Relaxed structures from a DFT study of these cases:
- a 2-atom Pd cluster on TiN(111), with a full layer of NH in the places of the next N
- a single Pd adatom on TiN(111), with a full layer of NH in the places of the next N
- a 3-atom Pd cluster on TiN(111), with a full layer of NH in the places of the next N
- a 4-atom Pd cluster on TiN(111), with a full layer of NH in the places of the next N
- a 5-atom Pd cluster on TiN(111), with a full layer of NH in the places of the next N
- a 6-atom Pd cluster on TiN(111), with a full layer of NH in the places of the next N

They can include metastable forms and reference structures, such as a clean host or a free molecule. Learned potentials proposed many of the starting structures, and made any amorphous part.

A slab (H12N48O12Pd4Ti48, net moment 1.8 μB), relaxed in r2SCAN+rVV10 with the first 48 atoms held:
124
Lattice="10.3475 0 0 -5.1737 8.9612 0 0 0 28.9" pbc="T T F"
O 1.725 0 2
O 6.898 0 2
O -0.862 1.494 2
O 4.311 1.494 2
O 1.725 2.987 2
O 6.898 2.987 2
O -0.862 4.481 2
O 4.311 4.481 2
O -3.449 5.974 2
O 1.725 5.974 2
O -0.862 7.468 2
O 4.311 7.468 2
Ti 3.449 0 2.95
Ti 8.623 0 2.95
Ti 0.862 1.494 2.95
Ti 6.036 1.494 2.95
Ti -1.725 2.987 2.95
Ti 3.449 2.987 2.95
Ti 0.862 4.481 2.95
Ti 6.036 4.481 2.95
Ti -1.725 5.974 2.95
Ti 3.449 5.974 2.95
Ti -4.312 7.468 2.95
Ti 0.862 7.468 2.95
N 0 0 4.17
N 5.174 0 4.17
N 2.587 1.494 4.17
N 7.761 1.494 4.17
N 0 2.987 4.17
N 5.174 2.987 4.17
N -2.587 4.481 4.17
N 2.587 4.481 4.17
N 0 5.974 4.17
N 5.174 5.974 4.17
N -2.587 7.468 4.17
N 2.587 7.468 4.17
Ti 1.725 0 5.389
Ti 6.898 0 5.389
Ti -0.862 1.494 5.389
Ti 4.311 1.494 5.389
Ti 1.725 2.987 5.389
Ti 6.898 2.987 5.389
Ti -0.862 4.481 5.389
Ti 4.311 4.481 5.389
Ti -3.449 5.974 5.389
Ti 1.725 5.974 5.389
Ti -0.862 7.468 5.389
Ti 4.311 7.468 5.389
N 3.449 0.002 6.604
N 8.625 0.001 6.601
N 0.864 1.499 6.609
N 6.036 1.494 6.606
N -1.722 2.988 6.608
N 3.447 2.989 6.611
N 0.862 4.481 6.612
N 6.037 4.478 6.606
N -1.722 5.973 6.607
N 3.45 5.971 6.608
N -4.308 7.469 6.6
N 0.861 7.465 6.604
Ti 2.595 1.493 7.827
Ti 7.762 1.487 7.82
Ti 0.007 2.994 7.844
Ti 5.176 2.987 7.824
Ti -2.585 4.48 7.827
Ti 2.586 4.475 7.838
Ti 0.002 5.976 7.834
Ti 5.187 5.978 7.809
Ti -2.587 7.473 7.82
Ti 2.586 7.474 7.806
Ti 0 8.956 7.814
Ti 5.172 8.955 7.812
N 1.724 0 9.037
N 9.48 1.487 9.032
N 6.894 2.985 9.041
N 4.316 4.468 9.043
N -3.45 5.975 9.044
N 1.717 5.966 9.044
N -0.863 7.472 9.041
N 4.315 7.47 9.034
N 1.725 8.958 9.043
N 4.309 1.504 9.053
N 1.73 3.003 9.076
N -0.851 4.482 9.063
Ti 0.859 1.483 10.236
Ti 3.467 5.997 10.223
Ti 8.635 0.006 10.286
Ti 6.032 1.491 10.271
Ti 3.438 2.981 10.349
Ti 8.599 2.985 10.267
Ti 6.026 4.484 10.29
Ti -1.732 5.969 10.26
Ti -4.293 7.468 10.283
Ti 0.885 7.476 10.258
Ti -1.701 8.943 10.257
Ti 0.848 4.486 10.367
N 0.007 0.004 11.347
N 7.759 1.488 11.345
N -0.061 2.942 11.348
N 2.633 4.528 11.341
N 7.744 4.481 11.336
N 5.177 5.984 11.337
N 2.599 7.465 11.337
N 0.006 8.951 11.346
N 2.574 1.462 11.391
N 5.188 2.984 11.365
N -0.016 6.002 11.414
N -2.579 7.474 11.352
H 2.53 0.98 12.302
H -0.033 2.535 12.298
H 2.67 4.968 12.281
H -0.087 6.47 12.329
H 5.176 0.045 12.361
H 7.759 1.499 12.361
H 5.217 2.982 12.384
H -2.54 4.48 12.351
H 5.13 5.965 12.352
H -2.573 7.423 12.367
H 2.583 7.442 12.354
H -5.147 8.96 12.364
Pd 2.673 2.985 13.089
Pd 0.357 4.485 13.092
Pd 2.227 4.834 14.848
Pd 0.865 2.727 14.932

A slab (H12N48O12Pd4Ti48, net moment 1.1 μB), relaxed in RPBE with the first 48 atoms held:
124
Lattice="10.3475 0 0 -5.1737 8.9612 0 0 0 28.9" pbc="T T F"
O 1.725 0 2
O 6.898 0 2
O -0.862 1.494 2
O 4.311 1.494 2
O 1.725 2.987 2
O 6.898 2.987 2
O -0.862 4.481 2
O 4.311 4.481 2
O -3.449 5.974 2
O 1.725 5.974 2
O -0.862 7.468 2
O 4.311 7.468 2
Ti 3.449 0 2.95
Ti 8.623 0 2.95
Ti 0.862 1.494 2.95
Ti 6.036 1.494 2.95
Ti -1.725 2.987 2.95
Ti 3.449 2.987 2.95
Ti 0.862 4.481 2.95
Ti 6.036 4.481 2.95
Ti -1.725 5.974 2.95
Ti 3.449 5.974 2.95
Ti -4.312 7.468 2.95
Ti 0.862 7.468 2.95
N 0 0 4.17
N 5.174 0 4.17
N 2.587 1.494 4.17
N 7.761 1.494 4.17
N 0 2.987 4.17
N 5.174 2.987 4.17
N -2.587 4.481 4.17
N 2.587 4.481 4.17
N 0 5.974 4.17
N 5.174 5.974 4.17
N -2.587 7.468 4.17
N 2.587 7.468 4.17
Ti 1.725 0 5.389
Ti 6.898 0 5.389
Ti -0.862 1.494 5.389
Ti 4.311 1.494 5.389
Ti 1.725 2.987 5.389
Ti 6.898 2.987 5.389
Ti -0.862 4.481 5.389
Ti 4.311 4.481 5.389
Ti -3.449 5.974 5.389
Ti 1.725 5.974 5.389
Ti -0.862 7.468 5.389
Ti 4.311 7.468 5.389
N 8.623 0.001 6.64
N 0.862 1.493 6.637
N 6.035 1.493 6.641
N -1.726 2.988 6.638
N 3.45 2.987 6.638
N 0.863 4.48 6.636
N 6.035 4.481 6.64
N -1.725 5.974 6.639
N 3.449 5.976 6.639
N -4.311 7.468 6.641
N 0.863 7.468 6.64
N -1.723 8.959 6.64
Ti 0.001 0.003 7.879
Ti 2.589 1.489 7.871
Ti 7.758 1.498 7.878
Ti -0.002 2.987 7.87
Ti 5.171 2.987 7.879
Ti 2.588 4.482 7.871
Ti 7.756 4.48 7.881
Ti 0.001 5.971 7.87
Ti 5.172 5.979 7.878
Ti -2.584 7.464 7.881
Ti 2.59 7.472 7.881
Ti 0.002 8.957 7.881
N 1.724 0 9.119
N 4.311 1.494 9.119
N 9.485 1.492 9.119
N 1.724 2.988 9.107
N 6.901 2.986 9.124
N -0.863 4.482 9.114
N 4.313 4.48 9.119
N -3.447 5.974 9.124
N 1.724 5.975 9.114
N -0.864 7.472 9.123
N 4.31 7.465 9.125
N 1.723 8.959 9.124
Ti 3.436 0.024 10.393
Ti 0.862 1.502 10.378
Ti 6.04 1.497 10.38
Ti -1.707 2.985 10.382
Ti 3.442 2.99 10.378
Ti 0.861 4.482 10.37
Ti 6.048 4.477 10.386
Ti -1.712 5.981 10.388
Ti 3.443 5.957 10.383
Ti 0.85 7.46 10.388
Ti 6.031 7.466 10.38
Ti 3.447 8.949 10.386
N 5.172 0.006 11.468
N 2.582 1.501 11.463
N 7.763 1.491 11.467
N 0.002 2.988 11.459
N 5.177 2.988 11.465
N -2.581 4.482 11.467
N 2.585 4.479 11.459
N 0 5.974 11.466
N 5.175 5.971 11.467
N -2.591 7.473 11.468
N 2.583 7.463 11.468
N 5.172 8.96 11.466
H 0.038 0.064 12.485
H 7.784 1.507 12.487
H 2.521 1.6 12.523
H 0.083 3.031 12.501
H 5.101 2.988 12.484
H 2.501 4.425 12.501
H -2.516 4.473 12.487
H 0.072 5.836 12.521
H 5.151 5.961 12.487
H 2.56 7.404 12.488
H -2.583 7.471 12.489
H -0.005 8.959 12.489
Pd 2.465 1.693 14.597
Pd 0.177 5.606 14.597
Pd 0.209 2.998 14.887
Pd 2.437 4.302 14.862

A slab (H12N48O12Pd4Ti48, net moment 0.9 μB), relaxed in PBEsol with the first 48 atoms held:
124
Lattice="10.3475 0 0 -5.1737 8.9612 0 0 0 28.9" pbc="T T F"
O 1.725 0 2
O 6.898 0 2
O -0.862 1.494 2
O 4.311 1.494 2
O 1.725 2.987 2
O 6.898 2.987 2
O -0.862 4.481 2
O 4.311 4.481 2
O -3.449 5.974 2
O 1.725 5.974 2
O -0.862 7.468 2
O 4.311 7.468 2
Ti 3.449 0 2.95
Ti 8.623 0 2.95
Ti 0.862 1.494 2.95
Ti 6.036 1.494 2.95
Ti -1.725 2.987 2.95
Ti 3.449 2.987 2.95
Ti 0.862 4.481 2.95
Ti 6.036 4.481 2.95
Ti -1.725 5.974 2.95
Ti 3.449 5.974 2.95
Ti -4.312 7.468 2.95
Ti 0.862 7.468 2.95
N 0 0 4.17
N 5.174 0 4.17
N 2.587 1.494 4.17
N 7.761 1.494 4.17
N 0 2.987 4.17
N 5.174 2.987 4.17
N -2.587 4.481 4.17
N 2.587 4.481 4.17
N 0 5.974 4.17
N 5.174 5.974 4.17
N -2.587 7.468 4.17
N 2.587 7.468 4.17
Ti 1.725 0 5.389
Ti 6.898 0 5.389
Ti -0.862 1.494 5.389
Ti 4.311 1.494 5.389
Ti 1.725 2.987 5.389
Ti 6.898 2.987 5.389
Ti -0.862 4.481 5.389
Ti 4.311 4.481 5.389
Ti -3.449 5.974 5.389
Ti 1.725 5.974 5.389
Ti -0.862 7.468 5.389
Ti 4.311 7.468 5.389
N 8.623 0.002 6.592
N 0.863 1.493 6.59
N 6.035 1.493 6.593
N 3.45 2.986 6.589
N 8.621 2.988 6.591
N 0.862 4.48 6.588
N 6.035 4.481 6.592
N -1.726 5.973 6.592
N 3.45 5.977 6.591
N -4.311 7.468 6.593
N 0.864 7.468 6.592
N -1.723 8.959 6.592
Ti 0.001 0.001 7.796
Ti 2.59 1.488 7.788
Ti 7.758 1.497 7.799
Ti -0.002 2.986 7.785
Ti 5.173 2.987 7.796
Ti 2.589 4.482 7.784
Ti 7.754 4.48 7.801
Ti 0 5.973 7.784
Ti 5.173 5.979 7.798
Ti -2.585 7.463 7.799
Ti 2.591 7.473 7.8
Ti 0.003 8.957 7.799
N 1.723 0 9.01
N 4.312 1.495 9.009
N 9.485 1.49 9.009
N 1.723 2.989 8.991
N 6.903 2.987 9.019
N -0.863 4.482 9
N 4.315 4.479 9.008
N -3.446 5.974 9.018
N 1.724 5.975 8.999
N -0.866 7.474 9.013
N 4.31 7.464 9.018
N 1.723 8.958 9.018
Ti 0.861 1.504 10.236
Ti 6.04 1.498 10.243
Ti -1.701 2.983 10.246
Ti 3.44 2.994 10.233
Ti 0.863 4.481 10.228
Ti -1.708 5.983 10.249
Ti 3.441 5.953 10.243
Ti 0.847 7.459 10.247
Ti 6.031 7.465 10.242
Ti 3.432 0.03 10.257
Ti 6.052 4.475 10.251
Ti 3.446 8.944 10.252
N 5.171 0.006 11.302
N 2.581 1.504 11.287
N 7.764 1.49 11.302
N 0.004 2.988 11.28
N 5.176 2.988 11.301
N -2.576 4.482 11.303
N 2.584 4.478 11.277
N 0.001 5.975 11.289
N 5.175 5.969 11.301
N -2.591 7.473 11.302
N 2.58 7.459 11.303
N 5.172 8.959 11.301
H 0.055 0.093 12.321
H 7.793 1.511 12.325
H 5.056 2.987 12.321
H -2.476 4.477 12.325
H 5.136 5.951 12.325
H 2.531 7.359 12.324
H -2.577 7.478 12.326
H -0.013 8.958 12.326
H 2.491 1.674 12.366
H 0.127 3.062 12.357
H 2.475 4.417 12.357
H 0.106 5.809 12.368
Pd 2.428 1.843 14.227
Pd 0.233 5.675 14.229
Pd 0.225 3.126 14.289
Pd 2.435 4.392 14.294

A slab (H12N48O12Pd4Ti48, net moment 1.7 μB), relaxed in RPBE with the first 48 atoms held:
124
Lattice="10.3475 0 0 -5.1737 8.9612 0 0 0 28.9" pbc="T T F"
O 1.725 0 2
O 6.898 0 2
O -0.862 1.494 2
O 4.311 1.494 2
O 1.725 2.987 2
O 6.898 2.987 2
O -0.862 4.481 2
O 4.311 4.481 2
O -3.449 5.974 2
O 1.725 5.974 2
O -0.862 7.468 2
O 4.311 7.468 2
Ti 3.449 0 2.95
Ti 8.623 0 2.95
Ti 0.862 1.494 2.95
Ti 6.036 1.494 2.95
Ti -1.725 2.987 2.95
Ti 3.449 2.987 2.95
Ti 0.862 4.481 2.95
Ti 6.036 4.481 2.95
Ti -1.725 5.974 2.95
Ti 3.449 5.974 2.95
Ti -4.312 7.468 2.95
Ti 0.862 7.468 2.95
N 0 0 4.17
N 5.174 0 4.17
N 2.587 1.494 4.17
N 7.761 1.494 4.17
N 0 2.987 4.17
N 5.174 2.987 4.17
N -2.587 4.481 4.17
N 2.587 4.481 4.17
N 0 5.974 4.17
N 5.174 5.974 4.17
N -2.587 7.468 4.17
N 2.587 7.468 4.17
Ti 1.725 0 5.389
Ti 6.898 0 5.389
Ti -0.862 1.494 5.389
Ti 4.311 1.494 5.389
Ti 1.725 2.987 5.389
Ti 6.898 2.987 5.389
Ti -0.862 4.481 5.389
Ti 4.311 4.481 5.389
Ti -3.449 5.974 5.389
Ti 1.725 5.974 5.389
Ti -0.862 7.468 5.389
Ti 4.311 7.468 5.389
N 3.448 0 6.639
N 8.622 0.002 6.641
N 0.86 1.495 6.64
N 6.038 1.493 6.641
N -1.724 2.988 6.641
N 3.45 2.987 6.636
N 0.861 4.48 6.64
N 6.039 4.479 6.641
N -1.725 5.973 6.641
N 3.449 5.974 6.638
N -4.312 7.468 6.636
N 0.862 7.467 6.637
Ti 2.587 1.497 7.875
Ti 7.763 1.5 7.888
Ti -0.007 2.988 7.888
Ti 5.168 2.985 7.877
Ti -2.583 4.475 7.89
Ti 2.591 4.477 7.877
Ti 0 5.975 7.882
Ti 5.177 5.978 7.876
Ti -2.593 7.467 7.878
Ti 2.584 7.467 7.876
Ti 0 8.958 7.876
Ti 5.176 8.955 7.875
N 1.722 0.001 9.118
N 4.311 1.494 9.119
N 9.476 1.505 9.131
N 1.73 2.986 9.112
N 6.912 2.985 9.134
N -0.869 4.471 9.133
N 4.315 4.479 9.118
N 1.726 5.976 9.116
N 6.895 5.977 9.115
N -0.862 7.469 9.117
N 4.312 7.468 9.119
N 1.722 8.957 9.117
Ti 0.863 1.481 10.344
Ti 0.866 4.491 10.345
Ti 6.025 4.475 10.345
Ti 6.036 1.497 10.366
Ti 3.445 2.983 10.39
Ti -1.718 5.983 10.351
Ti 3.447 5.972 10.364
Ti 0.861 7.466 10.394
Ti 6.033 7.463 10.395
Ti -1.725 8.959 10.364
Ti 3.453 8.96 10.361
Ti -1.718 2.996 10.475
N 5.17 0.001 11.466
N 2.579 1.494 11.467
N 7.742 1.464 11.479
N 0.03 2.994 11.507
N 5.167 2.986 11.462
N -2.591 4.507 11.514
N 2.585 4.479 11.466
N 0.007 5.985 11.456
N 5.175 5.97 11.469
N -2.588 7.468 11.467
N 2.589 7.465 11.465
N 5.174 8.956 11.461
H 5.167 0.008 12.486
H -0.02 0.076 12.48
H 7.715 1.379 12.505
H 2.587 1.461 12.487
H 0.433 2.912 12.454
H 5.222 2.996 12.481
H 2.567 4.498 12.486
H 7.475 4.786 12.47
H -0.043 5.881 12.472
H 5.134 5.967 12.489
H -2.56 7.458 12.488
H 2.603 7.472 12.485
Pd -1.537 3.296 13.331
Pd -0.861 1.771 15.407
Pd 7.47 3.421 15.607
Pd -0.44 4.344 15.596

A slab (H12N48O12Pd4Ti48, net moment 1.2 μB), relaxed in PBEsol with the first 48 atoms held:
124
Lattice="10.3475 0 0 -5.1737 8.9612 0 0 0 28.9" pbc="T T F"
O 1.725 0 2
O 6.898 0 2
O -0.862 1.494 2
O 4.311 1.494 2
O 1.725 2.987 2
O 6.898 2.987 2
O -0.862 4.481 2
O 4.311 4.481 2
O -3.449 5.974 2
O 1.725 5.974 2
O -0.862 7.468 2
O 4.311 7.468 2
Ti 3.449 0 2.95
Ti 8.623 0 2.95
Ti 0.862 1.494 2.95
Ti 6.036 1.494 2.95
Ti -1.725 2.987 2.95
Ti 3.449 2.987 2.95
Ti 0.862 4.481 2.95
Ti 6.036 4.481 2.95
Ti -1.725 5.974 2.95
Ti 3.449 5.974 2.95
Ti -4.312 7.468 2.95
Ti 0.862 7.468 2.95
N 0 0 4.17
N 5.174 0 4.17
N 2.587 1.494 4.17
N 7.761 1.494 4.17
N 0 2.987 4.17
N 5.174 2.987 4.17
N -2.587 4.481 4.17
N 2.587 4.481 4.17
N 0 5.974 4.17
N 5.174 5.974 4.17
N -2.587 7.468 4.17
N 2.587 7.468 4.17
Ti 1.725 0 5.389
Ti 6.898 0 5.389
Ti -0.862 1.494 5.389
Ti 4.311 1.494 5.389
Ti 1.725 2.987 5.389
Ti 6.898 2.987 5.389
Ti -0.862 4.481 5.389
Ti 4.311 4.481 5.389
Ti -3.449 5.974 5.389
Ti 1.725 5.974 5.389
Ti -0.862 7.468 5.389
Ti 4.311 7.468 5.389
N 3.448 0.002 6.587
N 8.623 0 6.598
N 0.857 1.492 6.594
N 6.039 1.497 6.592
N 3.446 2.99 6.587
N 8.623 2.985 6.596
N 0.861 4.479 6.59
N 6.038 4.484 6.592
N -1.725 5.975 6.592
N 3.448 5.977 6.593
N -4.313 7.47 6.594
N 0.866 7.469 6.59
Ti 5.171 -0.001 7.784
Ti 10.339 0.004 7.82
Ti 2.59 1.495 7.79
Ti 7.764 1.497 7.812
Ti -0.004 2.992 7.804
Ti 5.165 2.997 7.785
Ti -2.588 4.483 7.799
Ti 2.583 4.479 7.799
Ti 0.004 5.979 7.79
Ti 5.173 5.977 7.803
Ti -2.583 7.473 7.798
Ti 2.584 7.469 7.813
N 1.733 0 8.998
N 6.91 0.001 9.009
N 4.309 1.497 9.001
N 9.467 1.491 9.044
N 1.722 2.984 9.006
N 6.908 2.999 9.009
N -0.871 4.472 9.018
N 4.311 4.48 9.009
N -3.444 5.971 9.005
N 1.719 5.971 9.007
N -0.858 7.47 9.008
N 4.303 7.477 9.027
Ti 3.44 0.008 10.236
Ti 0.875 1.492 10.193
Ti 6.004 1.503 10.178
Ti 3.437 3.003 10.235
Ti 0.863 4.513 10.211
Ti 6.035 4.477 10.244
Ti -1.723 5.974 10.226
Ti 3.455 5.969 10.213
Ti -4.295 7.451 10.218
Ti 0.844 7.487 10.21
Ti -1.721 2.985 10.3
Ti 3.447 8.952 10.304
N 5.17 0.015 11.292
N 2.581 1.498 11.302
N 7.686 1.515 11.312
N 5.158 2.988 11.29
N -2.595 4.506 11.316
N 2.574 4.484 11.307
N 0.007 5.989 11.301
N 5.182 5.955 11.287
N -2.577 7.471 11.297
N -5.092 8.915 11.317
N 0.035 2.992 11.358
N 2.578 7.432 11.377
H 7.231 1.265 12.24
H 0.513 3.235 12.248
H 5.203 0.016 12.319
H 0.44 0.255 12.259
H 2.575 1.51 12.328
H 5.211 2.952 12.313
H 2.634 4.525 12.329
H 7.762 4.475 12.345
H -0.058 5.955 12.323
H 5.141 6.046 12.308
H 2.117 7.149 12.264
H -2.603 7.469 12.321
Pd 9.004 2.244 12.899
Pd 3.735 8.48 12.928
Pd 7.605 0.941 14.642
Pd -0.206 0.865 14.758

A slab (H12N48O12Pd5Ti48), relaxed in r2SCAN+rVV10 with the first 48 atoms held:
125
Lattice="10.3475 0 0 -5.1737 8.9612 0 0 0 28.9" pbc="T T F"
O 1.725 0 2
O 6.898 0 2
O -0.862 1.494 2
O 4.311 1.494 2
O 1.725 2.987 2
O 6.898 2.987 2
O -0.862 4.481 2
O 4.311 4.481 2
O -3.449 5.974 2
O 1.725 5.974 2
O -0.862 7.468 2
O 4.311 7.468 2
Ti 3.449 0 2.95
Ti 8.623 0 2.95
Ti 0.862 1.494 2.95
Ti 6.036 1.494 2.95
Ti -1.725 2.987 2.95
Ti 3.449 2.987 2.95
Ti 0.862 4.481 2.95
Ti 6.036 4.481 2.95
Ti -1.725 5.974 2.95
Ti 3.449 5.974 2.95
Ti -4.312 7.468 2.95
Ti 0.862 7.468 2.95
N 0 0 4.17
N 5.174 0 4.17
N 2.587 1.494 4.17
N 7.761 1.494 4.17
N 0 2.987 4.17
N 5.174 2.987 4.17
N -2.587 4.481 4.17
N 2.587 4.481 4.17
N 0 5.974 4.17
N 5.174 5.974 4.17
N -2.587 7.468 4.17
N 2.587 7.468 4.17
Ti 1.725 0 5.389
Ti 6.898 0 5.389
Ti -0.862 1.494 5.389
Ti 4.311 1.494 5.389
Ti 1.725 2.987 5.389
Ti 6.898 2.987 5.389
Ti -0.862 4.481 5.389
Ti 4.311 4.481 5.389
Ti -3.449 5.974 5.389
Ti 1.725 5.974 5.389
Ti -0.862 7.468 5.389
Ti 4.311 7.468 5.389
N 8.62 0.001 6.612
N 0.86 1.495 6.606
N 6.036 1.494 6.609
N -1.726 2.989 6.611
N 3.45 2.991 6.606
N 0.863 4.483 6.611
N 6.038 4.484 6.612
N -1.722 5.973 6.614
N 3.451 5.978 6.614
N -4.31 7.467 6.611
N 0.864 7.466 6.613
N -1.723 8.96 6.607
Ti 10.344 0.002 7.82
Ti 2.588 1.497 7.809
Ti 7.756 1.496 7.832
Ti -0.004 2.991 7.824
Ti 5.175 2.994 7.822
Ti -2.585 4.481 7.836
Ti 2.593 4.485 7.825
Ti 0.006 5.973 7.845
Ti 5.182 5.982 7.839
Ti -2.581 7.468 7.828
Ti 2.59 7.471 7.84
Ti 0 8.958 7.823
N -0.863 1.495 9.042
N 4.315 1.497 9.028
N 1.726 2.991 9.03
N 4.313 4.482 9.049
N -3.449 8.958 9.03
N 6.902 0 9.053
N 6.905 2.991 9.052
N -0.862 4.484 9.06
N 1.722 5.979 9.061
N 6.896 5.976 9.06
N -0.861 7.469 9.055
N 4.311 7.465 9.057
Ti 3.455 0.014 10.276
Ti 8.65 0.006 10.306
Ti 0.877 1.494 10.271
Ti 6.051 1.501 10.285
Ti -1.695 2.995 10.312
Ti 3.451 2.977 10.281
Ti 0.861 4.484 10.309
Ti 6.027 4.464 10.316
Ti -1.736 5.99 10.308
Ti 3.431 5.963 10.311
Ti 0.852 7.498 10.327
Ti 6.022 7.478 10.313
N 0.009 0.006 11.336
N 5.168 0.021 11.348
N 2.59 1.49 11.304
N 0.015 2.983 11.341
N 5.174 2.979 11.338
N 2.583 4.473 11.347
N 7.773 1.496 11.354
N -2.586 4.482 11.358
N -0.005 5.981 11.356
N 5.168 5.968 11.358
N -2.592 7.482 11.351
N 2.589 7.472 11.358
H 0.09 0.176 12.404
H 5.013 0.229 12.381
H 2.573 1.46 12.365
H 7.79 1.504 12.373
H 0.186 2.846 12.38
H 5.042 2.828 12.377
H 2.622 4.253 12.371
H 7.752 4.447 12.373
H 0.004 5.961 12.372
H 5.165 5.966 12.374
H 2.596 7.485 12.374
H -2.608 7.614 12.363
Pd 5.111 1.363 14.017
Pd 3.487 3.367 14.14
Pd 0.033 0.557 14.261
Pd 2.584 0.907 14.329
Pd 0.942 2.941 14.263

A slab (H12N48O12Pd5Ti48), relaxed in r2SCAN+rVV10 with the first 48 atoms held:
125
Lattice="10.3475 0 0 -5.1737 8.9612 0 0 0 28.9" pbc="T T F"
O 1.725 0 2
O 6.898 0 2
O -0.862 1.494 2
O 4.311 1.494 2
O 1.725 2.987 2
O 6.898 2.987 2
O -0.862 4.481 2
O 4.311 4.481 2
O -3.449 5.974 2
O 1.725 5.974 2
O -0.862 7.468 2
O 4.311 7.468 2
Ti 3.449 0 2.95
Ti 8.623 0 2.95
Ti 0.862 1.494 2.95
Ti 6.036 1.494 2.95
Ti -1.725 2.987 2.95
Ti 3.449 2.987 2.95
Ti 0.862 4.481 2.95
Ti 6.036 4.481 2.95
Ti -1.725 5.974 2.95
Ti 3.449 5.974 2.95
Ti -4.312 7.468 2.95
Ti 0.862 7.468 2.95
N 0 0 4.17
N 5.174 0 4.17
N 2.587 1.494 4.17
N 7.761 1.494 4.17
N 0 2.987 4.17
N 5.174 2.987 4.17
N -2.587 4.481 4.17
N 2.587 4.481 4.17
N 0 5.974 4.17
N 5.174 5.974 4.17
N -2.587 7.468 4.17
N 2.587 7.468 4.17
Ti 1.725 0 5.389
Ti 6.898 0 5.389
Ti -0.862 1.494 5.389
Ti 4.311 1.494 5.389
Ti 1.725 2.987 5.389
Ti 6.898 2.987 5.389
Ti -0.862 4.481 5.389
Ti 4.311 4.481 5.389
Ti -3.449 5.974 5.389
Ti 1.725 5.974 5.389
Ti -0.862 7.468 5.389
Ti 4.311 7.468 5.389
N 3.449 0.002 6.612
N 8.626 0.004 6.611
N 0.866 1.493 6.613
N 6.037 1.498 6.612
N -1.724 2.988 6.61
N 3.45 2.985 6.615
N 0.864 4.48 6.606
N 6.032 4.481 6.613
N -1.727 5.976 6.606
N 3.451 5.975 6.61
N -4.312 7.468 6.614
N 0.864 7.472 6.605
Ti 0.003 0.002 7.837
Ti 5.178 0.009 7.823
Ti 2.592 1.488 7.847
Ti 7.766 1.501 7.83
Ti 0.006 2.988 7.824
Ti 5.174 2.986 7.841
Ti -2.59 4.486 7.82
Ti 2.588 4.481 7.825
Ti 0.001 5.979 7.807
Ti 5.169 5.974 7.839
Ti -2.587 7.469 7.83
Ti 2.593 7.475 7.821
N 6.899 0.004 9.041
N -0.862 4.479 9.025
N -3.45 5.976 9.049
N 1.729 5.973 9.027
N -0.867 7.472 9.032
N 1.727 0.006 9.065
N -0.862 1.494 9.051
N 4.31 1.498 9.065
N 1.727 2.988 9.052
N 6.897 2.985 9.051
N 4.316 4.483 9.058
N 4.315 7.469 9.055
Ti 3.46 0.01 10.325
Ti 0.85 1.52 10.322
Ti 6.025 1.477 10.313
Ti 3.447 3.017 10.319
Ti 8.62 2.987 10.297
Ti 0.858 4.492 10.278
Ti 6.067 4.487 10.317
Ti -1.715 5.966 10.278
Ti 3.455 5.988 10.309
Ti -4.292 7.482 10.304
Ti 0.859 7.455 10.255
Ti 3.44 8.946 10.302
N -0.01 2.998 11.341
N -2.573 4.48 11.335
N -0.001 5.974 11.298
N 2.579 7.463 11.334
N -0.002 0.003 11.355
N 2.584 1.505 11.361
N 7.756 1.484 11.356
N 5.179 2.991 11.359
N 2.578 4.496 11.35
N 5.183 5.979 11.356
N -2.574 7.463 11.356
N 0.007 8.946 11.352
H 10.308 0 12.371
H 2.584 1.509 12.378
H 7.791 1.512 12.375
H 5.193 2.981 12.375
H -0.029 3.226 12.38
H -2.401 4.492 12.406
H 2.399 4.635 12.372
H -0.024 5.994 12.359
H 5.175 5.978 12.373
H -2.471 7.346 12.366
H 2.388 7.449 12.374
H 0.141 8.722 12.38
Pd 1.23 8.253 14.052
Pd 0.348 3.883 14.248
Pd 2.055 5.819 14.188
Pd -2.151 4.394 14.28
Pd -0.51 6.37 14.297
